Relaxed point defects in Lu2Zr2O7 (C2/m)

Each is one defect in a periodic cell, named by the atoms that it adds and removes. Nearby atoms may have rearranged, and its site needn't be the most stable one. Unless it was free, the lattice is the bulk crystal's, which may come from another functional.

One interstitial Ag atom (AgLu12O42Zr12, charge +2, atomic moments summing to 0.9 μB), loosely relaxed in r2SCAN:
67
Lattice="-0.978 9.2741 5.4508 -0.978 -9.2741 5.4508 10.2846 4.637 0.0316" pbc="T T T"
O 1.363 1.61 1.077
O 4.821 2.995 1.104
O 3.556 -0.011 1.427
O 6.966 4.636 1.46
Zr 1.357 -0.032 2.175
Zr 4.787 4.648 2.211
O 6.356 0.025 2.722
O 9.78 4.467 2.739
O 2.926 4.645 2.767
Zr 1.058 4.587 3.225
Zr 1.074 -4.625 3.304
Zr 4.498 0.003 3.259
Zr 7.921 4.606 3.283
O 2.309 0.001 3.997
O 9.159 -0.005 4
O 5.722 4.631 4.036
O 9.122 9.258 4.05
O 0.958 6.341 4.242
O 7.803 -2.834 4.346
O 1.004 2.947 4.292
O 7.822 2.927 4.343
O 1.032 -6.281 4.363
O 4.453 -1.658 4.36
O 4.477 1.641 4.37
O 7.908 6.249 4.381
O 4.477 7.667 4.355
O 1.02 -2.975 4.454
Lu 2.514 -1.762 5.415
Lu 9.265 1.726 5.367
Lu 2.448 1.784 5.399
Lu 5.858 6.408 5.439
Lu 2.441 7.522 5.436
Lu 2.424 -7.508 5.47
Lu 5.851 -2.854 5.512
Lu 9.299 -1.76 5.474
Lu 5.851 2.881 5.47
Lu -0.98 6.362 5.545
Lu 9.273 7.515 5.469
Lu 5.782 12.15 5.488
O 3.81 3.017 6.539
O 3.81 6.254 6.502
O 7.258 7.637 6.541
O 7.262 10.929 6.466
O 3.845 -2.962 6.592
O 7.285 -1.696 6.625
O 0.487 1.812 6.57
O 0.471 7.565 6.559
O 0.1 -1.608 6.723
O 7.336 1.717 6.668
O -0.87 -4.654 6.86
O 2.477 -0.036 6.865
O -0.844 4.633 6.915
O 5.997 4.673 6.906
Zr 0.43 0.192 7.637
Zr 3.791 4.644 7.642
Zr 7.228 9.282 7.618
Zr 7.214 -0.045 7.674
O 5.31 0.057 7.981
Ag 8.79 2.688 8.199
O 8.795 4.977 8.213
O 1.985 4.72 8.33
Zr 3.506 0.011 8.697
Zr 6.865 4.821 8.725
O 1.309 0.037 9.451
O 4.818 4.606 9.488
O 7.186 3.02 9.645
O 3.472 1.647 9.8

One interstitial H atom (HLu6O21Zr6, net moment 1 μB), relaxed in r2SCAN with the lattice free:
34
Lattice="4.4059 -4.6085 -5.4248 -8.8101 0.0061 10.8457 -14.7207 0.0049 5.3639" pbc="T T T"
O -2.953 -4.603 -2.733
O -0.132 -4.604 -1.425
Lu -3.439 -1.758 -0.014
O -2.014 -2.951 1.088
O -8.882 -2.916 1.106
O -5.463 -1.632 1.062
O -6.744 -4.603 1.403
O -3.283 0.001 1.429
Zr -5.491 0 2.17
O -3.944 -4.602 2.607
Zr -12.665 -4.599 3.203
Zr -5.784 -4.598 3.226
O -7.974 -4.6 3.973
O -12.7 -2.944 4.287
O -5.834 -2.914 4.273
O -9.256 -1.626 4.317
Lu -14.718 -2.835 5.37
Lu -7.845 -2.841 5.407
Lu -11.277 -1.754 5.394
O -9.867 -2.97 6.483
O -13.289 -1.68 6.527
O -6.42 -1.654 6.514
Zr -13.336 0.005 7.575
Zr -6.457 0.003 7.595
O -15.183 0.006 8.17
Zr -13.631 -4.596 8.629
O -15.841 -4.597 9.37
O -13.66 -2.962 9.737
O -10.236 -1.67 9.704
O -17.107 -1.645 9.712
H -19.049 -4.567 10.75
Lu -15.682 -2.838 10.814
Lu -19.124 -1.756 10.795
O -18.99 0.009 12.225

One interstitial Cl atom (ClLu12O42Zr12, charge -1), relaxed in r2SCAN:
67
Lattice="-0.978 9.2741 5.4508 -0.978 -9.2741 5.4508 10.2846 4.637 0.0316" pbc="T T T"
O 1.372 1.559 1.007
O 4.829 2.973 1.09
O 3.559 -0.003 1.444
O 6.945 4.638 1.518
Zr 1.35 -0.045 2.168
Zr 4.775 4.607 2.209
O 6.353 0.094 2.686
O 2.905 4.618 2.753
O -0.462 -0.05 2.859
Zr 1.103 -4.61 3.239
Zr 4.506 0.056 3.288
Zr 1.024 4.689 3.252
Zr 7.929 4.693 3.322
O 2.313 0.027 3.991
O 9.211 0.024 3.984
O 5.721 4.631 4.048
O 9.121 9.311 3.976
O 7.831 -2.716 4.195
O 1.077 -6.262 4.343
O 1.046 -2.959 4.328
O 4.449 1.722 4.344
O 0.997 6.36 4.314
O 4.51 -1.551 4.443
O 1.013 3.04 4.353
O 7.87 6.355 4.357
O 4.429 7.6 4.381
O 7.917 3.121 4.523
Lu 2.461 -7.54 5.425
Lu -0.962 -6.392 5.415
Lu 2.444 -1.747 5.448
Lu 9.295 1.733 5.427
Lu 2.412 1.793 5.431
Lu 9.293 7.559 5.448
Lu 5.865 -2.842 5.533
Lu 5.883 2.851 5.543
Lu 5.862 6.381 5.479
Lu 2.437 7.51 5.463
Lu 9.286 11.133 5.472
Lu 5.89 12.189 5.485
O 7.185 1.18 6.095
O 7.251 10.824 6.432
O 3.786 -3.063 6.503
O 0.425 -1.683 6.547
O 0.378 1.64 6.511
O 3.773 3.068 6.493
O 7.281 7.617 6.549
O 3.829 6.308 6.582
O 7.45 -1.896 6.686
O 0.486 7.506 6.656
O -0.841 -4.646 6.861
O 2.554 0.023 6.885
O -0.825 4.659 6.86
O 6.007 4.701 6.943
Zr 7.173 -0.144 7.575
Zr 0.365 -0.017 7.609
Zr 7.244 9.245 7.63
Zr 3.872 4.659 7.659
O 5.28 -0.583 7.903
O 8.771 4.563 8.146
O 2.018 4.656 8.272
Cl 6.05 2.185 8.485
Zr 3.553 -0.064 8.698
Zr 6.969 4.745 8.883
O 1.321 -0.017 9.431
O 4.769 4.714 9.541
O 3.519 1.54 9.867
O 7.219 3.684 10.543

One interstitial Cl atom (ClLu12O42Zr12, atomic moments summing to 0.8 μB), loosely relaxed in r2SCAN:
67
Lattice="-0.978 9.2741 5.4508 -0.978 -9.2741 5.4508 10.2846 4.637 0.0316" pbc="T T T"
O 1.364 1.558 1.011
O 4.808 2.969 1.1
O 3.549 -0.018 1.437
O 6.939 4.639 1.492
Zr 1.358 -0.048 2.173
Zr 4.769 4.621 2.201
O 6.342 0.084 2.678
O 2.904 4.642 2.726
O -0.487 -0.042 2.768
Zr 1.083 -4.616 3.246
Zr 4.493 0.047 3.273
Zr 1.038 4.654 3.262
Zr 7.922 4.688 3.298
O 2.303 0.017 4.002
O 9.188 0.021 3.986
O 5.717 4.645 4.031
O 9.161 9.234 3.997
O 7.816 -2.695 4.192
O 1.036 -2.967 4.329
O 4.431 1.728 4.309
O 0.997 6.33 4.32
O 1.054 -6.26 4.356
O 4.488 -1.568 4.416
O 1.053 3.021 4.378
O 7.874 6.343 4.353
O 4.439 7.63 4.39
O 7.91 3.084 4.454
Lu 2.436 -7.536 5.427
Lu -0.961 -6.384 5.423
Lu 2.431 -1.756 5.448
Lu 9.281 1.736 5.429
Lu -0.975 6.407 5.445
Lu 5.842 -2.847 5.502
Lu 2.435 1.768 5.451
Lu 5.872 2.855 5.47
Lu 5.858 6.399 5.453
Lu 2.437 7.494 5.459
Lu 9.304 7.519 5.464
Lu 5.826 12.178 5.519
O 7.178 1.295 6.228
O 7.249 10.84 6.435
O 3.806 -3.031 6.517
O 0.393 -1.679 6.542
O 0.398 1.625 6.524
O 3.822 6.241 6.536
O 3.862 2.951 6.581
O 0.452 7.518 6.62
O 7.286 7.579 6.585
O 7.397 -1.879 6.662
O -0.852 -4.663 6.865
O 2.545 -0.007 6.889
O -0.837 4.648 6.858
O 6.014 4.676 6.906
Zr 7.22 -0.152 7.597
Zr 0.375 -0.024 7.614
Zr 7.232 9.245 7.626
Zr 3.842 4.613 7.653
O 5.312 -0.354 7.994
O 1.986 4.616 8.218
O 8.781 4.64 8.197
Zr 3.52 -0.028 8.709
Zr 6.945 4.861 8.742
Cl 6.39 2.24 8.776
O 1.317 -0.016 9.444
O 4.782 4.693 9.507
O 3.499 1.615 9.811
O 7.184 3.686 10.497

One interstitial He atom (HeLu10O35Zr10), relaxed in r2SCAN with the lattice free:
56
Lattice="0 9.2468 0 -7.825 0 5.4169 17.1501 -13.8703 0.0956" pbc="T T T"
Lu 13.698 -6.382 0.092
Lu 13.698 -2.865 0.092
He 9.593 -4.623 0.632
O 8.267 -7.592 1.129
O 4.833 -2.988 1.114
O 8.267 -1.654 1.129
O 1.398 -1.645 1.084
O 1.398 1.645 1.084
O 4.833 2.988 1.114
O 15.117 -10.896 1.182
O 15.117 -7.598 1.182
O 11.643 -6.256 1.166
O 11.643 -2.991 1.166
O 0.137 4.623 1.421
O 10.42 -9.247 1.482
O 7.034 -4.623 1.493
O 13.831 -4.623 1.534
O 3.565 0 1.461
Zr 4.816 -4.623 2.22
Zr 1.371 0 2.178
Zr 8.235 0 2.216
Zr -2.058 4.623 2.171
Zr 11.65 -4.623 2.286
O -0.499 0 2.687
O 6.363 0 2.722
O 13.222 -9.247 2.772
O 2.956 -4.623 2.775
O 9.865 -4.623 3.068
Zr 1.074 -4.623 3.249
Zr 11.363 -9.247 3.323
Zr 7.942 -4.623 3.35
Zr -2.352 0 3.261
Zr 4.51 0 3.295
O -4.515 0 4.002
O 2.315 0 4.015
O -1.116 4.623 4.008
O 9.171 -9.247 4.052
O 5.743 -4.623 4.064
O 1.037 -2.955 4.32
O -5.798 2.986 4.332
O 1.037 2.955 4.32
O -5.798 6.261 4.332
O 4.487 -7.608 4.4
O 7.876 -6.287 4.414
O 7.876 -2.959 4.414
O -2.366 -1.645 4.356
O 4.487 -1.639 4.4
O -2.366 1.645 4.356
Lu 2.45 -7.493 5.449
Lu -0.969 -2.865 5.444
Lu -4.398 -1.762 5.434
Lu 2.45 -1.754 5.449
Lu -4.398 1.762 5.434
Lu -0.969 2.865 5.444
Lu 9.314 -11.013 5.497
Lu 9.314 -7.481 5.497

One interstitial H atom (HLu30O105Zr30, charge +1), loosely relaxed in r2SCAN:
166
Lattice="-12.7348 0 -5.4929 8.8125 0 -10.8805 4.4063 -13.9111 -5.4403" pbc="T T T"
Zr 1.955 -13.899 -19.675
Zr 5.009 -13.889 -18.521
Zr 1.558 -9.272 -18.538
O 2.813 -13.884 -17.817
O -0.631 -9.282 -17.807
O -1.804 -12.33 -17.488
O 1.526 -10.946 -17.476
O -1.921 -6.312 -17.463
O 4.975 -12.252 -17.43
O 1.531 -7.637 -17.42
Lu -0.472 -11.035 -16.359
Lu -0.503 -7.517 -16.364
Lu -3.927 -6.407 -16.361
Lu 2.944 -12.136 -16.348
Lu 9.79 -12.138 -16.339
Lu 6.374 -11.02 -16.336
Lu 2.917 -6.39 -16.325
O 0.926 -12.275 -15.269
O 7.783 -12.276 -15.253
O -2.512 -10.931 -15.319
O 4.342 -10.914 -15.251
O -2.519 -7.628 -15.257
O 0.849 -6.242 -15.256
O 0.905 -2.956 -15.257
O -2.526 -1.604 -15.335
O 11.201 -10.927 -15.226
O 4.334 -7.613 -15.238
O -0.357 -9.281 -14.922
O 6.5 -9.268 -14.896
O -3.767 -4.633 -14.918
O 3.045 -4.624 -14.897
Zr -2.55 -9.291 -14.199
Zr 4.305 -9.266 -14.158
Zr 0.856 -4.599 -14.158
Zr 11.162 -9.268 -14.144
O -4.411 -9.295 -13.65
O 2.44 -9.266 -13.627
O 9.302 -9.287 -13.599
O 5.864 -4.632 -13.618
O -0.979 -4.438 -13.509
O -4.278 -0.553 -13.341
Zr -2.844 -13.903 -13.111
Zr -6.275 -9.257 -13.113
Zr 0.578 -9.257 -13.087
Zr 7.438 -9.275 -13.064
Zr 4.002 -4.636 -13.075
Zr -2.869 -4.542 -13.091
Zr -6.31 -0.074 -13.073
H -3.958 -1.415 -12.94
O -5.038 -13.901 -12.367
O 1.819 -13.907 -12.357
O -1.621 -9.257 -12.363
O 5.249 -9.272 -12.329
O -5.05 -4.613 -12.346
O 1.815 -4.624 -12.337
O 8.665 -4.643 -12.319
O 5.245 0.001 -12.328
O -3.049 -2.747 -12.183
O 3.986 -12.269 -11.995
O -2.885 -12.246 -12.027
O -6.314 -10.902 -12.002
O 0.545 -10.907 -12.001
O 7.41 -10.942 -11.996
O -6.305 -7.603 -12.036
O 0.539 -7.6 -12.01
O 7.411 -7.632 -11.966
O 3.974 -6.284 -11.989
O -2.848 -6.162 -11.95
O 3.977 -2.989 -11.983
O -6.366 -1.707 -11.99
O 0.565 -1.604 -11.973
O 7.414 -1.644 -11.985
Lu -4.895 -12.125 -10.955
Lu 8.813 -12.153 -10.889
Lu 1.955 -12.139 -10.913
Lu -1.472 -11.019 -10.916
Lu 5.383 -11.03 -10.896
Lu -1.478 -7.492 -10.915
Lu 5.384 -7.503 -10.891
Lu -4.902 -6.389 -10.92
Lu 1.951 -6.392 -10.901
Lu 1.953 -2.87 -10.898
Lu 8.81 -2.884 -10.903
Lu 5.393 -1.773 -10.904
Lu -1.489 -1.75 -10.937
Lu -4.96 -2.898 -10.85
O -3.509 -7.641 -9.851
O -0.117 -3.03 -9.873
O -7.033 -12.273 -9.83
O -0.068 -12.255 -9.826
O 6.803 -12.255 -9.805
O -3.502 -10.93 -9.827
O 3.36 -10.914 -9.819
O 3.359 -7.616 -9.808
O -6.92 -6.298 -9.824
O -0.061 -6.309 -9.79
O 6.787 -6.273 -9.787
O -6.961 -2.998 -9.784
O 6.806 -2.978 -9.783
O -3.488 -1.692 -9.807
O 3.378 -1.636 -9.811
O -4.802 -13.884 -9.476
O 2.094 -13.901 -9.465
O -8.193 -9.263 -9.491
O -1.342 -9.268 -9.474
O 5.523 -9.267 -9.45
O -4.778 -4.645 -9.458
O 2.081 -4.623 -9.458
O -8.198 0.001 -9.497
O -1.329 -0.018 -9.493
O 5.592 -0.005 -9.435
Zr -0.088 -13.899 -8.731
Zr 6.752 -13.898 -8.707
Zr -3.53 -9.276 -8.741
Zr 3.324 -9.265 -8.727
Zr -6.97 -4.665 -8.715
Zr -0.112 -4.647 -8.73
Zr 6.747 -4.628 -8.693
Zr -3.521 -0.017 -8.743
Zr 3.333 -0.001 -8.72
O -1.964 -13.897 -8.226
O 4.894 -13.876 -8.156
O -5.393 -9.289 -8.2
O 1.465 -9.271 -8.182
O -8.831 -4.683 -8.188
O -1.973 -4.658 -8.182
O 4.884 -4.613 -8.172
O -5.394 -0.006 -8.232
O 1.48 -0.012 -8.17
Zr -10.697 -4.664 -7.669
Zr 3.027 -13.902 -7.634
Zr -0.398 -9.263 -7.643
Zr -3.83 -4.641 -7.627
Zr 3.019 -4.628 -7.627
Zr -0.396 -0.002 -7.648
O -2.592 -9.271 -6.906
O 4.265 -9.252 -6.893
O -6.027 -4.639 -6.892
O 0.83 -4.634 -6.897
O 4.323 -0.012 -6.896
O 2.986 -12.247 -6.553
O -10.702 -3.012 -6.577
O -3.862 -2.986 -6.55
O -7.282 -1.638 -6.577
O -0.432 -1.647 -6.559
O -0.423 -10.91 -6.547
O -0.433 -7.622 -6.547
O -3.875 -6.288 -6.544
O 3 -6.272 -6.535
O 2.982 -2.979 -6.536
Lu 4.373 -10.995 -5.473
Lu -2.456 -7.508 -5.46
Lu 0.972 -6.397 -5.454
Lu -5.882 -2.868 -5.462
Lu 0.961 -2.879 -5.451
Lu -9.301 -1.767 -5.516
Lu -2.453 -1.758 -5.464
Lu 4.403 -7.5 -5.441
Lu 4.374 -1.785 -5.407
O 2.377 -7.622 -4.355
O -1.052 -6.282 -4.365
O -1.054 -2.984 -4.364
O -4.473 -1.637 -4.377
O 2.359 -1.642 -4.345
O 1.107 -4.638 -4.008
Zr -1.087 -4.636 -3.276

One interstitial H atom (HLu30O105Zr30, charge -1), relaxed in r2SCAN:
166
Lattice="-12.7348 0 -5.4929 8.8125 0 -10.8805 4.4063 -13.9111 -5.4403" pbc="T T T"
Zr 1.555 -9.312 -18.582
O -0.642 -9.302 -17.853
O 1.52 -10.949 -17.467
O 1.531 -7.65 -17.487
O -1.907 -6.265 -17.471
O -1.922 -12.276 -17.441
O 4.963 -12.268 -17.448
Lu 2.929 -12.167 -16.361
Lu 9.793 -12.16 -16.381
Lu -0.502 -11.045 -16.375
Lu 6.364 -11.036 -16.356
Lu -0.491 -7.524 -16.415
Lu -3.915 -6.39 -16.368
Lu 2.927 -6.413 -16.374
Lu -3.907 -2.844 -16.378
O 0.901 -12.271 -15.272
O 7.742 -12.285 -15.27
O 11.307 -11.093 -15.25
O -2.533 -10.914 -15.285
O 4.335 -10.933 -15.268
O -2.482 -7.609 -15.3
O 4.329 -7.649 -15.284
O 0.902 -6.292 -15.296
O 0.924 -3.004 -15.246
O -2.49 -1.685 -15.226
O -3.846 -13.885 -14.912
O -0.349 -9.275 -14.944
O 6.501 -9.285 -14.903
O 3.077 -4.663 -14.905
O -3.785 -4.635 -14.93
Zr 11.198 -9.414 -14.223
Zr -2.544 -9.259 -14.211
Zr 4.31 -9.288 -14.179
Zr 0.886 -4.66 -14.173
Zr -2.543 -0.014 -14.169
O -4.426 -9.153 -13.77
O 9.312 -9.456 -13.696
O 2.448 -9.275 -13.625
O 5.88 -4.739 -13.593
O -0.974 -4.647 -13.62
O -4.405 -0.054 -13.6
O 2.491 -0.007 -13.599
Zr 0.58 -9.278 -13.102
Zr 7.473 -9.315 -13.08
Zr -6.258 -9.219 -13.13
Zr 4.014 -4.663 -13.068
Zr -2.847 -4.619 -13.102
Zr -6.284 -0.004 -13.1
Zr 0.622 -0.014 -13.085
O -1.619 -9.267 -12.37
O 5.261 -9.284 -12.356
O -5.047 -4.619 -12.382
O 1.825 -4.657 -12.335
O 8.673 -4.62 -12.317
O -1.595 -0.016 -12.343
O 5.278 -0.02 -12.329
O -6.331 -7.545 -12.089
O -2.884 -12.251 -12.032
O 3.963 -12.258 -12.037
O 0.537 -10.935 -12.029
O 7.465 -7.67 -11.982
O 0.559 -7.639 -11.992
O -2.879 -6.266 -12.008
O 3.97 -6.317 -11.987
O -2.882 -2.981 -12.004
O 4.01 -3.017 -11.981
O 0.573 -1.66 -11.985
O -6.338 -1.632 -11.984
O 7.52 -1.52 -11.993
O 7.392 -10.94 -11.945
O -6.163 -10.764 -11.924
Lu -4.895 -12.168 -10.913
Lu 1.942 -12.17 -10.922
Lu 5.367 -11.052 -10.91
Lu -1.474 -11.049 -10.924
Lu -1.474 -7.509 -10.921
Lu 5.393 -7.544 -10.91
Lu -4.908 -6.387 -10.94
Lu 1.963 -6.416 -10.878
Lu -4.925 -2.869 -10.924
Lu 1.973 -2.893 -10.889
Lu -1.465 -1.77 -10.906
Lu 5.412 -1.733 -10.925
Lu 8.784 -12.18 -10.845
Lu -8.384 -1.73 -10.85
O -3.521 -7.661 -9.868
O -6.908 -12.286 -9.822
O -0.07 -12.272 -9.831
O 6.677 -12.328 -9.754
O -3.468 -10.971 -9.795
O 3.35 -10.947 -9.836
O 3.384 -7.657 -9.811
O -6.922 -6.334 -9.822
O -0.071 -6.282 -9.814
O 6.764 -6.264 -9.826
O -6.958 -3.017 -9.832
O -0.051 -2.994 -9.801
O 6.809 -2.985 -9.845
O -3.504 -1.665 -9.817
O 3.38 -1.655 -9.82
O 2.111 -13.892 -9.469
O -8.172 -9.336 -9.535
O -1.335 -9.271 -9.484
O 5.52 -9.301 -9.471
O -4.773 -4.643 -9.486
O -1.344 -0.012 -9.476
O 2.105 -4.65 -9.427
O 5.522 -0.008 -9.446
Zr -3.527 -9.297 -8.75
Zr 3.327 -9.315 -8.728
Zr -6.958 -4.67 -8.749
Zr -0.089 -4.64 -8.706
Zr 6.745 -4.619 -8.727
Zr -3.562 -0.01 -8.736
Zr 3.33 -0.01 -8.723
Zr 6.495 -13.882 -8.557
O -5.438 -0.01 -8.256
O -5.373 -9.295 -8.17
O 1.456 -9.174 -8.223
O -8.811 -4.69 -8.175
O -1.97 -4.624 -8.217
O 4.888 -4.532 -8.165
O 1.456 -0.035 -8.205
Zr 3.244 -13.799 -7.684
Zr -0.396 -9.243 -7.654
Zr -10.679 -4.608 -7.664
Zr -3.824 -4.617 -7.651
Zr -7.31 -0.005 -7.666
Zr 3.032 -4.583 -7.578
Zr -0.404 -0.018 -7.648
O 5.106 -13.191 -7.195
O -2.589 -9.261 -6.917
O 4.3 -9.309 -6.921
O -6.015 -4.641 -6.917
O 0.84 -4.628 -6.871
O -9.42 -0.031 -6.906
O -2.608 -0.015 -6.914
O 4.24 0.001 -6.873
O 2.779 -12.054 -6.802
O -0.446 -7.576 -6.589
O -10.712 -2.955 -6.58
O -3.859 -2.969 -6.565
O -0.418 -10.877 -6.542
O -3.837 -6.256 -6.546
O 3.047 -6.224 -6.479
O 2.952 -2.929 -6.491
O -7.262 -1.651 -6.548
O -0.433 -1.651 -6.535
Lu 4.458 -11.22 -5.652
Lu -2.449 -7.519 -5.467
Lu 0.986 -6.411 -5.451
Lu -5.866 -2.878 -5.457
Lu -9.288 -1.761 -5.465
Lu 4.411 -7.567 -5.447
Lu 0.965 -2.83 -5.37
Lu -2.44 -1.76 -5.443
O 2.346 -7.769 -4.451
O -1.096 -3.084 -4.397
O -1.012 -6.365 -4.325
O -4.451 -1.672 -4.343
O 2.372 -1.696 -4.168
O 1.116 -4.66 -3.995
O -9.147 -0.019 -4.019
H 0.2 -0.509 -3.714
Zr -1.075 -4.696 -3.268
Zr -4.442 -0.004 -3.273

Sc in place of one Zr atom (Lu12O42ScZr11, charge +3), loosely relaxed in r2SCAN:
66
Lattice="-0.978 9.2741 5.4508 -0.978 -9.2741 5.4508 10.2846 4.637 0.0316" pbc="T T T"
O 4.945 2.966 1.1
O 3.37 0.172 1.427
O 7.041 4.665 1.425
O 0.372 1.351 1.542
Zr 4.823 4.613 2.177
Sc 1.498 -0.257 2.266
O 9.827 5.138 2.358
O 6.299 0.009 2.517
O 2.97 4.511 2.729
Zr 4.491 0.049 3.23
Zr 1.098 4.644 3.277
Zr 7.907 4.723 3.269
Zr 1.074 -4.756 3.375
O 9.121 -0.009 4.05
O 5.867 4.664 3.981
O 2.318 -0.038 4.061
O 9.229 9.275 4.063
O 1.068 -3.04 4.34
O 7.837 -2.942 4.308
O 4.468 -1.621 4.313
O 8.097 3.09 4.311
O 1.085 6.339 4.311
O 4.515 1.656 4.35
O 1.081 2.999 4.39
O 7.968 6.317 4.396
O 4.467 7.58 4.378
O 0.947 -6.34 4.691
Lu 5.84 -2.865 5.416
Lu 5.96 12.149 5.448
Lu -0.949 -2.872 5.452
Lu 2.463 -1.782 5.455
Lu 9.127 -1.704 5.464
Lu 2.483 1.74 5.465
Lu -0.925 2.891 5.494
Lu 5.907 2.895 5.459
Lu -0.938 6.364 5.468
Lu 5.878 6.408 5.509
Lu 2.451 7.529 5.457
O 3.862 -3.023 6.523
O 0.458 -1.664 6.534
O 7.165 -1.552 6.512
O 7.315 1.684 6.531
O 3.903 2.99 6.519
O 0.479 1.647 6.57
O 3.808 6.279 6.594
O 0.51 7.431 6.642
O 7.308 7.617 6.568
O 7.366 10.954 6.588
O -0.849 -4.647 6.911
O 2.628 -0.031 6.9
O 6.01 4.64 6.894
O -0.813 4.59 6.966
Zr 0.426 -0.018 7.641
Zr 7.249 9.283 7.643
Zr 7.269 0.053 7.674
Zr 3.787 4.599 7.662
O -1.442 0.064 8.171
O 5.455 0.022 8.327
O 1.979 4.321 8.381
Zr 3.571 -0.045 8.72
Zr 6.97 4.639 8.714
O 1.391 0.011 9.46
O 4.792 4.614 9.457
O 3.575 1.644 9.783
O 7.003 3.003 9.84
Lu 1.668 1.791 10.802

Sc in place of one Zr atom (Lu12O42ScZr11, charge +2, atomic moments summing to 0.9 μB), loosely relaxed in r2SCAN:
66
Lattice="-0.978 9.2741 5.4508 -0.978 -9.2741 5.4508 10.2846 4.637 0.0316" pbc="T T T"
O 4.945 2.975 1.087
O 3.372 0.181 1.427
O 7.062 4.65 1.432
O 0.346 1.367 1.549
Zr 4.81 4.615 2.163
Sc 1.534 -0.263 2.269
O 9.833 5.164 2.339
O 6.284 0.019 2.465
O 2.96 4.493 2.701
Zr 4.503 0.034 3.243
Zr 1.1 4.639 3.28
Zr 7.854 4.702 3.293
Zr 1.072 -4.753 3.375
O 9.11 0.011 4.041
O 5.844 4.657 3.986
O 2.305 -0.031 4.063
O 9.224 9.273 4.061
O 1.063 -3.042 4.34
O 7.849 -2.952 4.324
O 4.472 -1.641 4.299
O 8.085 3.077 4.32
O 1.093 6.322 4.322
O 4.532 1.63 4.371
O 1.068 2.976 4.359
O 7.985 6.297 4.385
O 4.464 7.569 4.368
O 0.932 -6.343 4.708
Lu 5.846 -2.869 5.414
Lu 9.106 -1.665 5.433
Lu 5.972 12.135 5.441
Lu -0.94 -2.868 5.464
Lu 2.468 -1.785 5.457
Lu 2.475 1.745 5.463
Lu -0.923 2.892 5.495
Lu 5.897 2.894 5.477
Lu -0.931 6.365 5.464
Lu 5.874 6.422 5.52
Lu 2.453 7.521 5.451
O 3.871 -3.015 6.535
O 0.464 -1.664 6.54
O 7.169 -1.548 6.516
O 7.318 1.695 6.546
O 3.89 3.004 6.515
O 7.309 7.638 6.547
O 0.489 1.659 6.581
O 3.799 6.283 6.605
O 7.38 10.966 6.596
O 0.504 7.437 6.65
O -0.844 -4.652 6.908
O 2.64 -0.03 6.896
O 6.011 4.646 6.895
O -0.799 4.592 6.969
Zr 0.427 -0.014 7.635
Zr 7.242 9.291 7.627
Zr 7.27 0.056 7.681
Zr 3.786 4.602 7.673
O -1.438 0.082 8.168
O 5.464 0.032 8.351
O 1.982 4.298 8.416
Zr 3.57 -0.054 8.714
Zr 6.976 4.638 8.714
O 1.386 0.012 9.46
O 4.794 4.611 9.458
O 3.581 1.632 9.781
O 7.012 3.004 9.833
Lu 1.677 1.796 10.788

One interstitial Na atom (Lu12NaO42Zr12, charge -1), loosely relaxed in r2SCAN:
67
Lattice="-0.978 9.2741 5.4508 -0.978 -9.2741 5.4508 10.2846 4.637 0.0316" pbc="T T T"
O 4.888 2.991 1.017
O 1.369 1.664 1.103
O 3.558 0.069 1.477
O 7.009 4.629 1.481
Zr 4.828 4.619 2.12
Zr 1.358 0.031 2.198
O 6.364 0.029 2.646
O 2.95 4.482 2.718
O 9.788 4.455 2.782
Zr 1.005 4.55 3.206
Zr 1.12 -4.611 3.305
Zr 4.53 0.018 3.297
Zr 7.922 4.511 3.339
O 6.576 8.43 3.807
O 2.33 0.011 4.018
O 9.174 0.02 4.039
O 5.71 4.707 4.002
O 4.217 7.391 4.117
O 9.211 9.296 4.052
O 4.489 -1.675 4.316
O 1.043 2.884 4.282
O 1.05 -6.26 4.389
O 1.035 -2.963 4.381
O 7.892 -2.959 4.412
O 4.511 1.646 4.419
O 7.792 2.875 4.434
O 1.228 6.096 4.47
O 8.074 6.095 4.499
Na 3.493 4.998 4.755
Lu 6.024 6.682 5.181
Lu 2.471 -7.504 5.436
Lu 2.44 7.629 5.444
Lu 5.934 12.118 5.425
Lu 5.889 -2.853 5.487
Lu 2.449 -1.736 5.455
Lu 9.292 -1.72 5.491
Lu 2.488 1.754 5.489
Lu -0.928 2.879 5.471
Lu -0.927 6.386 5.453
Lu 9.29 1.751 5.557
Lu 5.9 2.778 5.681
O 3.689 3.365 6.308
O 3.837 -3.017 6.494
O 0.435 7.699 6.487
O 0.424 -1.602 6.554
O 7.2 -1.553 6.612
O 0.513 1.747 6.617
O 3.898 6.427 6.554
O 7.362 7.631 6.601
O 7.353 10.952 6.584
O -0.751 -4.652 6.818
O 7.374 1.67 6.776
O 2.615 -0.003 6.907
O -0.777 4.66 6.918
O 6.019 4.614 6.975
Zr 0.467 0.054 7.654
Zr 3.885 4.808 7.678
Zr 7.281 9.293 7.661
Zr 6.903 -0.023 7.825
O -1.416 0.086 8.172
O 2.042 4.712 8.337
Zr 3.786 -0.096 8.68
Zr 7.008 4.661 8.754
O 1.311 0.062 9.497
O 4.811 4.641 9.515
O 3.605 1.503 9.839
O 7.003 3.009 9.85
